Relaxed structures: P4/nmm AgLaOS(001) on Fd-3m ZnGa2O4(100)

2 cells of AgLaOS(001) on 1 of ZnGa2O4(100), with [1-10] along [011]; the film is strained by +2.7% and +2.7% in the plane and −3.1% along its normal. The learned potential PET-MAD placed the film on the substrate, for up to three pairs of terminations. DFT then relaxed up to 6 Å on each side of the interface, with the rest of the substrate held and the rest of the film rigid, and the same atoms of each slab alone.

The strained slab of P4/nmm AgLaOS(001) alone (8 Ag, 8 La, 8 O and 8 S atoms), relaxed in r2SCAN+rVV10:
32
Lattice="5.8848 0 0 0 5.8848 0 0 0 30.24" pbc="T T F"
Ag 4.503 2.862 6.94
Ag 4.501 5.806 6.942
S 0.359 1.391 7.623
S 2.756 4.333 7.602
La 3.006 1.396 9.459
La 0.132 4.338 9.457
O 1.569 2.866 10.643
O 4.511 2.867 10.61
O 1.569 5.808 10.642
O 4.511 5.808 10.61
La 0.098 1.396 11.806
La 3.04 4.338 11.806
S 3.041 1.39 13.31
S 0.098 4.332 13.31
Ag 1.567 2.866 14.988
Ag 4.512 2.866 14.991
Ag 1.57 5.808 14.991
Ag 4.51 5.809 14.988
S 0.099 1.391 16.671
S 3.042 4.333 16.671
La 3.038 1.394 18.184
La 0.096 4.336 18.184
O 1.567 2.863 19.386
O 4.508 2.864 19.354
O 1.565 5.807 19.354
O 4.509 5.805 19.386
La 0.097 1.396 20.516
La 3.039 4.338 20.516
S 3.038 1.381 22.164
S 0.096 4.323 22.164
Ag 1.567 2.852 23.258
Ag 4.51 5.795 23.258

The interface (8 Ag, 18 Ga, 8 La, 44 O, 8 S and 9 Zn atoms), relaxed in r2SCAN+rVV10:
95
Lattice="5.8848 0 0 0 5.8848 0 0 0 50.4" pbc="T T F"
O 1.43 2.676 6.805
O 4.224 3.878 6.824
Ga 5.842 3.439 7.167
Zn 2.922 2.997 7.86
O 0.058 4.543 8.914
O 5.827 1.24 8.963
O 2.95 1.308 9.087
Ga 4.431 5.833 9.111
Ga 1.42 0.058 9.165
O 2.896 4.616 9.169
Zn 0.006 2.873 10.091
O 1.605 0.027 11.098
Ga 2.963 1.48 11.123
Ga 2.927 4.418 11.142
O 4.273 5.873 11.07
O 1.61 2.937 11.22
O 4.279 2.945 11.217
Zn 5.872 0.001 12.206
O 2.942 1.605 13.118
O 2.942 4.279 13.118
Ga 1.471 2.942 13.213
Ga 4.414 2.942 13.213
O 0 1.605 13.308
O 0 4.279 13.308
Zn 2.942 0 14.254
O 1.337 2.942 15.199
O 4.548 2.942 15.199
Ga 0 1.471 15.294
Ga 0 4.414 15.294
O 1.337 0 15.389
O 4.548 0 15.389
Zn 2.942 2.942 16.334
O 0 1.337 17.279
O 0 4.548 17.279
Ga 1.471 0 17.374
Ga 4.414 0 17.374
O 2.942 1.337 17.469
O 2.942 4.548 17.469
Zn 0 2.942 18.415
O 1.605 0 19.36
O 4.279 0 19.36
Ga 2.942 1.471 19.455
O 1.605 2.942 19.55
O 4.279 2.942 19.55
Ga 2.942 4.414 19.455
Zn 5.881 0.015 20.467
O 2.939 1.597 21.464
Ga 4.405 2.92 21.53
Ga 1.476 2.964 21.515
O 2.948 4.287 21.458
O 0.025 1.619 21.581
O 5.864 4.281 21.561
Zn 2.979 5.873 22.686
Ga 0.066 1.456 23.537
O 4.595 2.933 23.545
O 1.273 2.995 23.472
Ga 5.822 4.481 23.484
O 4.668 0.082 23.645
O 1.311 5.829 23.845
Zn 2.93 2.916 24.632
O 3.27 4.579 25.537
O 1.998 1.73 25.792
Ga 2.003 5.839 25.82
Ag 4.847 5.724 26.645
Ag 2.765 3.154 27.486
S 1.119 4.964 27.801
S 4.409 1.618 28.362
La 1.409 1.572 29.836
La 4.379 4.553 29.869
O 2.873 0.112 31.028
O 5.844 0.124 31.044
O 2.885 3.083 31.015
O 5.857 3.094 31.017
La 4.365 1.602 32.209
La 1.423 4.544 32.209
S 1.423 1.596 33.714
S 4.366 4.538 33.714
Ag 2.892 0.13 35.392
Ag 5.837 0.129 35.395
Ag 2.895 3.071 35.395
Ag 5.835 3.072 35.392
S 4.367 1.596 37.075
S 1.425 4.539 37.075
La 1.421 1.6 38.587
La 4.364 4.542 38.587
O 2.892 0.126 39.79
O 5.833 0.128 39.758
O 2.89 3.07 39.758
O 5.834 3.068 39.79
La 4.364 1.601 40.919
La 1.422 4.544 40.919
S 1.421 1.586 42.568
S 4.363 4.529 42.568
Ag 2.892 0.116 43.662
Ag 5.835 3.058 43.662
